Relaxed point defects in Sr4Bi2O (I4mm)

Each is one defect in a periodic cell, named by the atoms that it adds and removes. Nearby atoms may have rearranged, and its site needn't be the most stable one. Unless it was free, the lattice is the bulk crystal's, which may come from another functional.

Na in place of one Sr atom (Bi16NaO8Sr31, charge -1), loosely relaxed in r2SCAN+rVV10:
56
Lattice="-9.9889 0 0 0 -9.9889 0 -4.9945 -4.9945 17.528" pbc="T T T"
Sr -4.999 -9.976 0.026
Sr -9.989 -5.007 0.021
Sr -4.997 -5.004 0.023
Bi -7.498 -7.493 0.447
Bi -2.492 -7.499 0.464
Bi -7.501 -2.491 0.466
Bi -2.499 -2.495 0.452
O -4.996 -9.993 2.792
Sr -2.471 -9.99 2.85
Sr -9.988 -7.518 2.842
O -9.991 -4.993 2.788
O -4.996 -4.997 2.759
Sr -7.52 -9.988 2.852
Sr -4.998 -7.493 2.863
Sr -7.491 -4.998 2.874
Sr -2.5 -4.996 2.873
Sr -9.99 -2.468 2.861
Sr -4.996 -2.503 2.883
O -9.99 -9.986 3.263
Bi -7.465 -7.469 5.326
Bi -2.519 -7.472 5.32
Bi -7.466 -2.525 5.322
Bi -2.524 -2.526 5.324
Sr -9.987 -10.001 5.766
Sr -4.995 -9.998 5.832
Sr -9.986 -4.992 5.828
Sr -4.994 -4.987 5.86
Sr -12.479 -12.479 8.745
Sr -7.498 -12.478 8.741
Sr -12.478 -7.499 8.744
Sr -7.498 -7.5 8.74
Bi -9.988 -9.99 9.198
Bi -4.994 -9.988 9.181
Bi -9.988 -4.994 9.184
Bi -4.993 -4.994 9.189
O -12.483 -12.485 11.436
O -7.491 -12.485 11.419
O -12.482 -7.494 11.423
O -7.492 -7.494 11.425
Sr -9.986 -12.481 11.619
Sr -4.993 -12.485 11.596
Sr -12.481 -9.989 11.619
Sr -7.494 -9.99 11.618
Sr -9.987 -7.497 11.618
Sr -4.993 -7.493 11.596
Sr -12.484 -4.996 11.597
Sr -7.49 -4.996 11.595
Bi -4.992 -4.999 14.012
Bi -9.984 -9.99 14.092
Bi -4.991 -9.992 14.081
Bi -9.984 -4.998 14.078
Sr -12.509 -12.513 14.682
Sr -7.464 -12.511 14.692
Sr -12.505 -7.475 14.682
Sr -7.464 -7.473 14.673
Na -4.992 -5.006 17.211

Na in place of one Sr atom (Bi16NaO8Sr31, charge +1), loosely relaxed in r2SCAN+rVV10:
56
Lattice="-9.9889 0 0 0 -9.9889 0 -4.9945 -4.9945 17.528" pbc="T T T"
Bi -7.575 -7.569 0.438
Bi -2.453 -7.567 0.418
Bi -7.576 -2.445 0.42
Bi -2.42 -2.414 0.445
O -5.009 -5.005 2.478
O -4.954 -9.998 2.764
Sr -5.015 -7.476 2.79
O -10.003 -4.951 2.764
Sr -7.48 -5.012 2.79
Sr -2.546 -4.993 2.785
Sr -4.996 -2.543 2.786
Sr -7.392 -10.058 2.91
Sr -10.06 -7.39 2.91
Sr -2.615 -9.966 2.954
Sr -9.969 -2.611 2.954
O -9.107 -9.105 4.192
Bi -7.677 -7.673 5.263
Bi -2.649 -7.422 5.269
Bi -7.42 -2.652 5.269
Bi -2.471 -2.47 5.26
Sr -4.979 -10.067 5.879
Sr -10.068 -4.977 5.882
Sr -4.833 -4.835 5.945
Na -10.039 -10.027 6.001
Sr -12.464 -12.465 8.726
Sr -2.501 -7.559 8.688
Sr -7.564 -2.502 8.686
Sr -7.582 -7.577 8.788
Bi -10.021 -10.022 9.187
Bi -5.032 -10.024 9.18
Bi -10.026 -5.028 9.178
Bi -5.05 -5.045 9.17
O -7.53 -7.529 11.448
O -12.516 -12.516 11.471
O -7.526 -12.518 11.517
O -12.519 -7.526 11.505
Sr -10.02 -12.514 11.592
Sr -5.027 -12.515 11.561
Sr -12.514 -10.018 11.594
Sr -7.532 -10.027 11.604
Sr -10.027 -7.53 11.6
Sr -5.027 -7.535 11.57
Sr -12.515 -5.027 11.556
Sr -7.536 -5.026 11.569
Bi -5.023 -5.028 13.923
Bi -5.022 -10.022 14.033
Bi -10.02 -5.026 14.033
Bi -10.019 -10.019 14.056
Sr -12.508 -12.51 14.542
Sr -7.523 -12.511 14.526
Sr -12.51 -7.526 14.531
Sr -7.523 -7.526 14.56
Sr -5.006 -4.996 17.133
Sr -5.01 -9.994 17.418
Sr -10 -5.004 17.416
Sr -10.014 -10.009 17.458

Na in place of one Sr atom (Bi16NaO8Sr31, atomic moments summing to 0.2 μB), relaxed in r2SCAN+rVV10:
56
Lattice="-9.9889 0 0 0 -9.9889 0 -4.9945 -4.9945 17.528" pbc="T T T"
Sr -4.934 -4.742 0.064
Bi -7.19 -7.346 0.254
Bi -2.579 -7.354 0.445
Bi -7.555 -2.355 0.538
Bi -2.434 -2.385 0.53
O -8.84 -8.298 1.307
O -5.002 -4.873 2.751
Sr -7.654 -9.685 2.862
Sr -4.951 -7.422 2.94
Sr -7.413 -4.979 2.892
Sr -2.587 -4.935 2.92
Sr -2.479 -9.829 3.007
Na -10.096 -7.595 2.995
Sr -9.993 -2.293 2.991
Sr -5.06 -2.32 2.957
O -5.015 -9.859 3.15
O -10.081 -10 3.376
Bi -7.529 -2.482 5.31
Bi -2.527 -2.488 5.332
Bi -7.498 -7.331 5.36
Bi -2.538 -7.337 5.395
Sr -5.065 -9.873 5.758
Sr -10.005 -9.828 5.806
Sr -5.022 -4.908 5.943
Sr -10.01 -4.983 6.018
Sr -7.53 -12.376 8.627
Sr -2.522 -12.37 8.665
Sr -7.514 -7.401 8.795
Sr -2.535 -7.408 8.798
Bi -10.01 -9.929 9.247
Bi -5.033 -9.933 9.215
Bi -10.004 -4.85 9.298
Bi -5.033 -4.848 9.271
O -12.517 -7.398 11.437
O -7.517 -7.399 11.508
Sr -10.018 -7.403 11.646
Sr -5.021 -7.392 11.638
Sr -12.514 -4.908 11.641
Sr -10.007 -12.381 11.689
Sr -5.036 -12.385 11.68
Sr -12.51 -9.884 11.653
Sr -7.526 -9.892 11.677
Sr -7.516 -4.896 11.684
O -12.512 -12.389 11.854
O -7.524 -12.383 11.923
Bi -10.039 -9.852 14.143
Bi -5.01 -9.851 14.058
Bi -10.017 -4.952 14.082
Bi -5.007 -4.927 14.076
Sr -12.509 -12.411 14.408
Sr -7.549 -12.38 14.531
Sr -12.522 -7.38 14.715
Sr -7.485 -7.394 14.666
Sr -4.992 -9.989 17.334
Sr -9.895 -14.942 17.44
Sr -5.04 -14.733 17.443

Pb in place of one Bi atom (Bi15O8PbSr32, charge -1), relaxed in r2SCAN+rVV10:
56
Lattice="-9.9889 0 0 0 -9.9889 0 -4.9945 -4.9945 17.528" pbc="T T T"
Bi -7.5 -7.495 0.456
Bi -2.493 -7.494 0.453
Bi -7.501 -2.487 0.454
Bi -2.491 -2.487 0.453
O -9.991 -9.987 2.736
O -4.996 -9.988 2.705
O -9.991 -4.993 2.703
O -4.996 -4.993 2.743
Sr -4.995 -7.486 2.846
Sr -7.488 -4.991 2.847
Sr -2.502 -4.991 2.846
Sr -4.995 -2.499 2.846
Sr -7.492 -9.987 2.856
Sr -2.499 -9.987 2.854
Sr -9.99 -7.489 2.855
Sr -9.989 -2.496 2.856
Bi -7.488 -7.489 5.306
Bi -2.498 -7.489 5.305
Bi -7.488 -2.498 5.306
Bi -2.498 -2.498 5.305
Sr -9.986 -9.988 5.862
Sr -4.992 -9.989 5.887
Sr -9.986 -4.993 5.886
Sr -4.992 -4.993 5.871
Sr -12.487 -12.479 8.783
Sr -7.495 -12.478 8.782
Sr -12.486 -7.49 8.782
Sr -7.494 -7.49 8.782
Bi -9.988 -9.983 9.165
Bi -4.996 -9.983 9.194
Bi -9.988 -4.99 9.197
Bi -4.997 -4.99 9.193
O -12.494 -12.488 11.418
O -7.487 -12.489 11.431
O -12.491 -7.48 11.427
O -7.484 -7.48 11.434
Sr -9.988 -12.459 11.634
Sr -4.992 -12.478 11.625
Sr -12.464 -9.985 11.634
Sr -7.513 -9.985 11.635
Sr -9.988 -7.51 11.636
Sr -4.994 -7.492 11.626
Sr -12.482 -4.991 11.625
Sr -7.494 -4.99 11.628
Pb -9.99 -9.986 14.057
Bi -4.992 -9.987 14.068
Bi -9.988 -4.991 14.067
Bi -4.991 -4.991 14.072
Sr -7.549 -12.424 14.64
Sr -12.425 -7.549 14.644
Sr -7.547 -7.548 14.644
Sr -12.426 -12.426 14.653
Sr -9.99 -9.984 17.447
Sr -4.997 -9.984 17.515
Sr -9.991 -4.991 17.517
Sr -4.997 -4.991 17.506

Pb in place of one Bi atom (Bi15O8PbSr32, charge +1, atomic moments summing to 0.9 μB), loosely relaxed in r2SCAN+rVV10:
56
Lattice="-9.9889 0 0 0 -9.9889 0 -4.9945 -4.9945 17.528" pbc="T T T"
Sr -5.003 -9.989 0.006
Sr -0.007 -9.987 0.003
Sr -5.002 -4.99 0.015
Sr -0.005 -4.99 0.009
Bi -2.508 -7.486 0.443
Bi -7.497 -7.486 0.454
Bi -7.495 -2.495 0.453
Bi -2.508 -2.494 0.453
O -9.999 -9.981 2.75
O -5.003 -9.982 2.706
O -9.997 -4.988 2.71
O -5.005 -4.985 2.725
Sr -7.494 -9.983 2.853
Sr -2.512 -9.981 2.851
Sr -9.999 -7.478 2.852
Sr -5.003 -7.485 2.86
Sr -7.502 -4.989 2.862
Sr -2.505 -4.989 2.858
Sr -9.997 -2.495 2.851
Sr -5.003 -2.488 2.861
Bi -7.509 -7.498 5.317
Bi -2.508 -7.484 5.288
Bi -7.513 -2.478 5.32
Bi -2.494 -2.482 5.315
Sr -10.022 -9.956 5.761
Sr -5 -4.992 5.845
Sr -5 -9.981 5.858
Sr -9.997 -4.991 5.859
Sr -2.534 -7.455 8.729
Sr -7.422 -7.42 8.761
Sr -7.435 -2.553 8.776
Sr -2.569 -2.566 8.762
Pb -9.983 -9.994 9.192
Bi -4.998 -9.994 9.198
Bi -9.982 -4.991 9.195
Bi -4.989 -5 9.204
O -12.462 -12.475 11.411
O -7.497 -7.512 11.419
O -7.467 -12.508 11.512
O -12.479 -7.495 11.451
Sr -9.968 -12.53 11.633
Sr -4.98 -12.502 11.634
Sr -12.526 -9.985 11.633
Sr -7.446 -10.007 11.633
Sr -4.989 -7.488 11.621
Sr -9.989 -7.45 11.634
Sr -12.487 -4.996 11.619
Sr -7.474 -5.006 11.636
Bi -9.99 -9.988 14.006
Bi -4.979 -9.99 14.063
Bi -9.987 -5.008 14.064
Bi -4.983 -5.004 14.062
Sr -7.462 -12.514 14.646
Sr -12.496 -12.509 14.686
Sr -12.503 -7.472 14.672
Sr -7.468 -7.478 14.682

Pb in place of one Bi atom (Bi15O8PbSr32, atomic moments summing to 0.4 μB), relaxed in r2SCAN+rVV10:
56
Lattice="-9.9889 0 0 0 -9.9889 0 -4.9945 -4.9945 17.528" pbc="T T T"
Bi -7.486 -7.487 0.439
Bi -7.479 -2.508 0.425
Bi -2.5 -2.501 0.438
Bi -2.492 -7.494 0.452
O -9.984 -9.992 2.705
O -4.992 -9.99 2.708
O -9.986 -4.995 2.707
O -4.99 -4.997 2.71
Sr -7.489 -9.99 2.851
Sr -2.493 -9.99 2.858
Sr -9.985 -7.493 2.858
Sr -4.992 -7.493 2.861
Sr -7.488 -4.995 2.855
Sr -2.493 -4.995 2.861
Sr -9.985 -2.498 2.851
Sr -4.991 -2.498 2.854
Bi -7.493 -7.495 5.308
Bi -2.49 -7.496 5.311
Bi -7.492 -2.494 5.306
Bi -2.491 -2.494 5.308
Sr -9.986 -9.988 5.893
Sr -4.992 -9.988 5.877
Sr -9.986 -4.993 5.876
Sr -4.991 -4.994 5.87
Sr -7.493 -12.48 8.772
Sr -2.507 -12.481 8.773
Sr -7.493 -7.482 8.771
Sr -2.506 -7.482 8.773
Bi -9.991 -9.984 9.248
Bi -5.005 -9.982 9.2
Bi -9.992 -4.982 9.2
Bi -5.001 -4.985 9.201
O -12.496 -12.484 11.441
O -7.497 -12.478 11.447
O -12.498 -7.475 11.435
O -7.49 -7.477 11.445
Sr -9.997 -12.501 11.634
Sr -5.001 -12.48 11.623
Sr -12.512 -9.98 11.626
Sr -7.474 -9.977 11.633
Sr -9.994 -7.463 11.627
Sr -4.998 -7.48 11.615
Sr -12.495 -4.986 11.616
Sr -7.494 -4.984 11.625
Pb -9.99 -9.985 14.016
Bi -4.99 -9.983 14.073
Bi -9.991 -4.995 14.073
Bi -4.996 -4.989 14.066
Sr -12.483 -12.487 14.627
Sr -7.499 -12.475 14.649
Sr -12.488 -7.485 14.612
Sr -7.486 -7.49 14.625
Sr -14.978 -9.986 17.518
Sr -9.972 -10.003 17.516
Sr -14.979 -4.996 17.519
Sr -9.988 -4.997 17.518

Rb in place of one Sr atom (Bi16O8RbSr31, charge -1), loosely relaxed in r2SCAN+rVV10:
56
Lattice="-9.9889 0 0 0 -9.9889 0 -4.9945 -4.9945 17.528" pbc="T T T"
Sr -0.017 -4.994 0
Bi -7.513 -7.509 0.42
Bi -2.499 -7.511 0.424
Bi -7.515 -2.495 0.423
Bi -2.496 -2.491 0.419
O -9.998 -9.997 2.553
O -5.002 -5 2.566
O -5.004 -9.994 2.685
O -9.996 -5.004 2.686
Sr -5.003 -7.483 2.832
Sr -7.486 -5.002 2.833
Sr -2.519 -5 2.826
Sr -5.003 -2.516 2.828
Sr -7.513 -9.998 2.89
Sr -2.492 -9.996 2.885
Sr -9.999 -7.512 2.888
Sr -9.998 -2.491 2.885
Bi -7.432 -7.432 5.276
Bi -2.571 -7.433 5.276
Bi -7.431 -2.574 5.276
Bi -2.566 -2.568 5.273
Sr -5.002 -9.997 5.827
Sr -9.993 -5.002 5.829
Rb -9.998 -10.002 5.862
Sr -5.004 -5.005 5.892
Sr -7.517 -7.512 8.696
Sr -2.495 -7.51 8.729
Sr -7.516 -2.489 8.73
Sr -2.491 -2.486 8.709
Bi -5.006 -9.993 9.208
Bi -9.999 -5.002 9.208
Bi -5.007 -5.002 9.231
Bi -9.997 -9.991 9.333
O -7.497 -12.495 11.49
O -12.498 -7.493 11.498
O -12.498 -12.495 11.556
Sr -9.997 -12.492 11.642
Sr -5.003 -12.494 11.622
Sr -12.495 -9.993 11.642
Sr -7.5 -9.995 11.644
Sr -9.998 -7.497 11.645
O -7.497 -7.494 11.589
Sr -5.002 -7.496 11.625
Sr -12.496 -5 11.623
Sr -7.499 -4.999 11.624
Bi -9.997 -9.998 14.076
Bi -5 -9.998 14.068
Bi -9.997 -5 14.069
Bi -5.001 -5 14.059
Sr -12.497 -12.499 14.606
Sr -7.493 -12.5 14.633
Sr -12.498 -7.494 14.629
Sr -7.494 -7.495 14.598
Sr -9.993 -9.992 17.508
Sr -9.993 -5.007 17.526
Sr -5.008 -5.003 17.499

Rb in place of one Sr atom (Bi16O8RbSr31, charge +1), loosely relaxed in r2SCAN+rVV10:
56
Lattice="-9.9889 0 0 0 -9.9889 0 -4.9945 -4.9945 17.528" pbc="T T T"
Bi -7.543 -6.692 0.411
Bi -2.627 -7.344 0.507
Bi -7.56 -2.741 0.536
Bi -2.576 -2.421 0.57
O -6.848 -8.718 1.154
Sr -5.242 -7.52 2.771
Sr -2.576 -9.849 2.942
Sr -9.977 -7.597 2.878
Sr -10.07 -2.241 2.88
Sr -7.471 -10.046 2.99
Sr -2.738 -5.014 2.988
Sr -4.972 -2.421 3.033
Sr -7.347 -4.831 3.127
O -10.008 -9.911 3.185
O -4.988 -9.974 3.319
O -5.026 -4.94 3.321
Bi -7.614 -7.394 5.336
Bi -2.441 -7.384 5.348
Bi -2.426 -2.501 5.328
Bi -7.605 -2.463 5.403
Sr -5.001 -9.853 5.83
Sr -10.029 -9.9 5.878
Sr -5 -5.01 5.902
Sr -10.043 -4.945 6.174
Sr -7.537 -12.353 8.692
Sr -2.574 -12.361 8.66
Sr -7.555 -7.398 8.811
Sr -2.557 -7.391 8.808
Bi -10.053 -9.914 9.224
Bi -5.06 -9.911 9.202
Bi -5.057 -4.833 9.213
Bi -10.059 -4.827 9.354
O -12.55 -7.376 11.441
O -7.564 -7.366 11.437
Sr -12.547 -9.859 11.611
Sr -7.567 -9.862 11.644
Sr -10.056 -7.371 11.637
Sr -5.062 -7.357 11.587
Sr -7.547 -4.876 11.648
Sr -10.054 -12.353 11.694
Sr -5.067 -12.375 11.653
Sr -12.569 -4.879 11.659
O -12.555 -12.35 11.865
O -7.562 -12.367 11.866
Bi -10.041 -9.81 14.036
Bi -5.072 -9.814 13.986
Bi -5.056 -4.92 14.004
Bi -10.095 -4.906 14.115
Sr -12.571 -12.333 14.436
Sr -7.556 -12.432 14.494
Sr -12.581 -7.398 14.663
Sr -7.535 -7.27 14.664
Sr -5.353 -9.833 17.193
Sr -9.867 -9.77 17.297
Sr -10.179 -14.887 17.436
Rb -14.746 -14.743 17.433

Rb in place of one Sr atom (Bi16O8RbSr31, atomic moments summing to 0.2 μB), loosely relaxed in r2SCAN+rVV10:
56
Lattice="-9.9889 0 0 0 -9.9889 0 -4.9945 -4.9945 17.528" pbc="T T T"
Bi -7.506 -6.759 0.371
Bi -2.636 -7.358 0.497
Bi -7.524 -2.674 0.525
Bi -2.599 -2.396 0.565
O -6.805 -8.74 1.172
Sr -5.237 -7.508 2.779
Sr -9.982 -7.533 2.895
Sr -10.082 -2.29 2.902
Sr -7.488 -10.035 2.998
Sr -2.571 -9.851 2.952
Sr -2.699 -4.995 3.013
Sr -4.986 -2.422 3.04
Sr -7.412 -4.843 3.094
O -10.016 -9.901 3.201
O -4.989 -9.971 3.323
O -5.043 -4.934 3.306
Bi -7.586 -7.409 5.343
Bi -2.479 -2.463 5.349
Bi -2.49 -7.4 5.351
Bi -7.585 -2.464 5.396
Sr -10.042 -9.897 5.839
Sr -5.001 -9.873 5.814
Sr -5.024 -4.997 5.86
Sr -10.057 -4.934 6.074
Sr -7.539 -12.36 8.666
Sr -2.574 -12.364 8.652
Sr -7.552 -7.393 8.783
Sr -2.561 -7.389 8.782
Bi -10.049 -9.917 9.246
Bi -5.063 -9.918 9.227
Bi -5.059 -4.833 9.226
Bi -10.053 -4.827 9.303
O -12.548 -7.375 11.418
O -7.56 -7.367 11.422
Sr -12.552 -9.857 11.624
Sr -10.053 -7.37 11.628
Sr -5.06 -7.367 11.595
Sr -12.564 -4.881 11.647
Sr -7.548 -4.877 11.641
Sr -10.047 -12.359 11.681
Sr -5.065 -12.372 11.663
Sr -7.556 -9.861 11.662
O -12.55 -12.352 11.862
O -7.557 -12.367 11.883
Bi -10.035 -9.811 14.041
Bi -5.071 -9.818 14.021
Bi -5.05 -4.921 13.99
Bi -10.091 -4.904 14.1
Sr -12.566 -12.338 14.432
Sr -7.549 -12.418 14.514
Sr -12.577 -7.401 14.686
Sr -7.528 -7.286 14.69
Sr -9.866 -9.778 17.317
Sr -5.318 -9.834 17.301
Sr -10.161 -14.898 17.444
Rb -14.768 -14.749 17.467

N in place of one O atom (Bi16NO7Sr32, charge -1), loosely relaxed in r2SCAN+rVV10:
56
Lattice="-9.9889 0 0 0 -9.9889 0 -4.9945 -4.9945 17.528" pbc="T T T"
Sr -4.998 -9.987 0.023
Sr -9.991 -4.996 0.022
Sr -9.993 -9.989 0.088
Bi -7.491 -7.488 0.426
Bi -2.506 -7.487 0.433
Bi -7.49 -2.503 0.434
Bi -2.503 -2.501 0.428
O -4.997 -4.997 2.647
O -4.995 -9.993 2.675
O -9.992 -4.996 2.674
N -9.989 -9.989 2.932
Sr -7.492 -9.991 2.883
Sr -2.495 -9.99 2.884
Sr -9.991 -7.493 2.882
Sr -4.997 -7.495 2.853
Sr -7.494 -4.997 2.854
Sr -2.499 -4.995 2.856
Sr -9.99 -2.496 2.886
Sr -4.996 -2.5 2.857
Bi -7.456 -7.457 5.308
Bi -2.53 -7.458 5.308
Bi -7.456 -2.532 5.306
Bi -2.533 -2.537 5.314
Sr -9.992 -9.997 5.622
Sr -4.996 -9.994 5.863
Sr -9.987 -4.998 5.862
Sr -4.994 -4.997 5.882
Sr -12.474 -12.471 8.728
Sr -7.508 -12.471 8.731
Sr -12.474 -7.506 8.731
Sr -7.508 -7.506 8.732
Bi -9.992 -9.99 9.17
Bi -4.996 -9.99 9.206
Bi -9.993 -4.993 9.207
Bi -4.996 -4.993 9.227
O -12.488 -12.489 11.469
O -7.495 -12.49 11.453
O -12.489 -7.495 11.454
O -7.496 -7.496 11.458
Sr -9.991 -12.482 11.607
Sr -4.997 -12.488 11.614
Sr -12.482 -9.992 11.607
Sr -7.5 -9.993 11.605
Sr -9.992 -7.5 11.605
Sr -4.998 -7.494 11.614
Sr -12.489 -4.998 11.614
Sr -7.494 -4.999 11.613
Bi -9.988 -9.992 14.056
Bi -4.995 -9.992 14.064
Bi -9.988 -4.998 14.063
Bi -4.995 -4.998 14.074
Sr -12.49 -12.495 14.642
Sr -7.486 -12.495 14.646
Sr -12.491 -7.491 14.645
Sr -7.485 -7.49 14.648
Sr -9.993 -9.992 17.518

N in place of one O atom (Bi16NO7Sr32, charge +1), loosely relaxed in r2SCAN+rVV10:
56
Lattice="-9.9889 0 0 0 -9.9889 0 -4.9945 -4.9945 17.528" pbc="T T T"
Bi -7.507 -7.5 0.4
Bi -2.471 -7.494 0.397
Bi -7.503 -2.466 0.399
Bi -2.383 -2.381 0.475
O -4.991 -4.989 2.557
Sr -7.364 -10.079 2.742
Sr -10.081 -7.364 2.744
O -4.873 -9.98 2.781
Sr -5.004 -7.481 2.818
Sr -7.483 -5.003 2.818
O -9.982 -4.871 2.788
Sr -2.507 -4.95 2.805
Sr -4.953 -2.507 2.805
Sr -2.469 -9.907 2.966
Sr -9.907 -2.466 2.969
N -9.48 -9.482 3.782
Bi -7.898 -7.897 5.079
Bi -2.671 -7.42 5.317
Bi -7.417 -2.672 5.318
Bi -2.502 -2.502 5.289
Sr -5.018 -10.062 5.834
Sr -10.059 -5.017 5.83
Sr -10.133 -10.129 6.023
Sr -4.853 -4.856 5.958
Sr -2.527 -7.516 8.748
Sr -7.516 -2.526 8.749
Sr -7.555 -7.557 8.788
Sr -2.511 -2.511 8.791
Bi -5.021 -10.014 9.17
Bi -10.011 -5.022 9.169
Bi -5.031 -5.029 9.196
Bi -10.012 -10.015 9.296
O -7.516 -7.518 11.411
O -12.504 -12.508 11.479
O -7.509 -12.509 11.522
O -12.506 -7.512 11.515
Sr -10.002 -12.513 11.618
Sr -5.016 -12.501 11.598
Sr -12.51 -10.005 11.618
Sr -7.506 -10.01 11.618
Sr -10.007 -7.507 11.616
Sr -5.018 -7.52 11.585
Sr -12.499 -5.019 11.595
Sr -7.517 -5.02 11.588
Bi -5.011 -5.017 13.956
Bi -9.991 -9.996 14.064
Bi -5.011 -10 14.053
Bi -9.994 -5.018 14.052
Sr -12.48 -12.487 14.573
Sr -7.505 -12.491 14.556
Sr -12.485 -7.51 14.559
Sr -7.504 -7.51 14.639
Sr -4.958 -4.95 17.198
Sr -4.977 -9.914 17.443
Sr -9.915 -4.973 17.443
Sr -9.996 -9.991 17.485

N in place of one O atom (Bi16NO7Sr32, atomic moments summing to 0.2 μB), loosely relaxed in r2SCAN+rVV10:
56
Lattice="-9.9889 0 0 0 -9.9889 0 -4.9945 -4.9945 17.528" pbc="T T T"
Bi -7.472 -2.669 0.445
Bi -2.517 -2.665 0.442
Bi -7.474 -7.579 0.47
Bi -2.513 -7.579 0.477
O -9.985 -10.123 2.112
Sr -7.513 -10.125 2.922
Sr -2.471 -10.125 2.921
Sr -9.983 -7.752 2.907
Sr -4.992 -7.652 2.919
Sr -7.373 -5.119 2.9
Sr -2.612 -5.112 2.902
Sr -4.992 -2.596 2.918
Sr -9.989 -2.502 2.914
O -4.993 -5.121 2.963
O -4.992 -10.121 3.123
N -9.986 -10.123 3.595
Bi -7.488 -7.553 5.31
Bi -2.492 -7.548 5.303
Bi -7.488 -2.697 5.353
Bi -2.496 -2.694 5.359
Sr -4.991 -10.134 5.755
Sr -9.989 -10.137 5.912
Sr -4.992 -5.115 5.854
Sr -9.985 -5.105 6.028
Sr -7.482 -7.629 8.613
Sr -2.516 -7.628 8.61
Sr -7.484 -2.62 8.774
Sr -2.509 -2.621 8.774
Bi -4.994 -10.076 9.195
Bi -4.996 -5.173 9.237
Bi -9.99 -10.066 9.267
Bi -9.993 -5.178 9.293
O -12.488 -12.615 11.463
O -7.493 -12.615 11.452
Sr -9.99 -12.614 11.623
Sr -4.996 -12.616 11.603
Sr -12.485 -10.117 11.646
Sr -7.494 -10.117 11.645
Sr -7.491 -5.126 11.649
Sr -9.99 -7.626 11.7
Sr -4.995 -7.624 11.675
Sr -12.489 -5.126 11.651
O -12.489 -7.623 11.908
O -7.491 -7.623 11.906
Bi -4.995 -10.171 14.026
Bi -4.996 -5.075 14.014
Bi -9.989 -10.169 14.067
Bi -9.988 -5.078 14.082
Sr -12.476 -7.625 14.501
Sr -7.5 -7.624 14.502
Sr -12.476 -12.618 14.637
Sr -7.499 -12.618 14.645
Sr -4.995 -10.1 17.285
Sr -4.993 -5.145 17.313
Sr -9.989 -10.103 17.413
Sr -9.991 -5.139 17.425

Sn in place of one Bi atom (Bi15O8SnSr32, charge -1), loosely relaxed in r2SCAN+rVV10:
56
Lattice="-9.9889 0 0 0 -9.9889 0 -4.9945 -4.9945 17.528" pbc="T T T"
Bi -7.49 -7.49 0.434
Bi -2.503 -7.491 0.433
Bi -7.492 -2.498 0.434
Bi -2.503 -2.497 0.432
O -9.988 -9.986 2.607
O -4.994 -4.993 2.65
O -4.994 -9.987 2.67
O -9.988 -4.992 2.671
Sr -4.994 -7.489 2.848
Sr -7.491 -4.993 2.849
Sr -2.497 -4.993 2.845
Sr -4.994 -2.496 2.846
Sr -7.499 -9.989 2.856
Sr -2.489 -9.989 2.852
Sr -9.992 -7.497 2.854
Sr -9.992 -2.487 2.854
Bi -7.481 -7.484 5.288
Bi -2.504 -7.489 5.285
Bi -7.484 -2.507 5.285
Bi -2.5 -2.503 5.29
Sr -4.991 -9.991 5.889
Sr -9.989 -4.995 5.888
Sr -4.993 -4.997 5.906
Sr -9.992 -9.994 6.011
Sr -12.431 -12.424 8.773
Sr -7.554 -12.422 8.779
Sr -12.429 -7.553 8.777
Sr -7.551 -7.548 8.777
Bi -4.998 -9.985 9.213
Bi -9.992 -4.995 9.215
Bi -4.997 -4.995 9.213
Sn -9.992 -9.986 9.262
O -12.496 -12.49 11.535
O -12.496 -7.481 11.549
Sr -9.992 -12.455 11.613
O -7.487 -12.49 11.56
Sr -4.996 -12.478 11.616
Sr -12.459 -9.986 11.611
Sr -7.524 -9.986 11.61
Sr -9.991 -7.519 11.615
O -7.487 -7.481 11.558
Sr -4.997 -7.496 11.616
Sr -12.481 -4.991 11.62
Sr -7.501 -4.991 11.618
Bi -9.988 -9.991 14.101
Bi -4.995 -9.989 14.067
Bi -9.989 -4.995 14.067
Bi -4.996 -4.995 14.065
Sr -12.478 -12.483 14.596
Sr -7.5 -12.482 14.594
Sr -12.478 -7.497 14.592
Sr -7.498 -7.496 14.598
Sr -9.987 -9.987 17.502
Sr -5.002 -9.986 17.502
Sr -9.987 -4.995 17.499
Sr -5.002 -4.995 17.496

Sn in place of one Bi atom (Bi15O8SnSr32, charge +1, atomic moments summing to 1 μB), loosely relaxed in r2SCAN+rVV10:
56
Lattice="-9.9889 0 0 0 -9.9889 0 -4.9945 -4.9945 17.528" pbc="T T T"
Sr -4.999 -4.991 0.017
Sr -0.006 -4.99 0.008
Sr -4.999 -0.001 0.006
Bi -2.508 -7.486 0.448
Bi -7.493 -7.485 0.452
Bi -7.491 -2.498 0.452
Bi -2.508 -2.496 0.456
O -9.997 -9.983 2.71
O -5.001 -9.984 2.708
O -9.995 -4.99 2.711
O -5.003 -4.987 2.727
Sr -2.506 -9.981 2.85
Sr -7.497 -9.983 2.855
Sr -9.997 -7.484 2.855
Sr -5.002 -7.486 2.861
Sr -7.5 -4.991 2.863
Sr -2.503 -4.991 2.856
Sr -9.995 -2.493 2.851
Sr -5.002 -2.489 2.859
Bi -7.506 -7.498 5.315
Bi -2.506 -7.487 5.289
Bi -7.51 -2.48 5.313
Bi -2.494 -2.483 5.309
Sr -10.013 -9.961 5.807
Sr -5.002 -9.979 5.856
Sr -9.994 -4.993 5.857
Sr -5.002 -4.993 5.851
Sr -2.523 -7.466 8.74
Sr -7.432 -7.43 8.761
Sr -2.56 -2.559 8.766
Sr -7.449 -2.539 8.772
Sn -9.981 -9.995 9.225
Bi -4.997 -9.992 9.199
Bi -9.983 -4.993 9.198
Bi -4.991 -4.999 9.202
O -12.464 -12.474 11.419
O -7.499 -7.51 11.424
O -7.47 -12.505 11.508
O -12.484 -7.49 11.461
Sr -9.97 -12.523 11.63
Sr -4.982 -12.501 11.63
Sr -12.52 -9.982 11.629
Sr -7.454 -10.005 11.632
Sr -9.993 -7.457 11.631
Sr -4.992 -7.486 11.62
Sr -12.49 -4.993 11.617
Sr -7.476 -5.003 11.631
Bi -9.993 -9.987 14.013
Bi -4.981 -9.989 14.058
Bi -9.99 -5.005 14.058
Bi -4.983 -5.003 14.057
Sr -7.462 -12.513 14.641
Sr -12.501 -12.509 14.678
Sr -12.508 -7.469 14.662
Sr -7.466 -7.475 14.671
Sr -5.001 -4.994 17.526
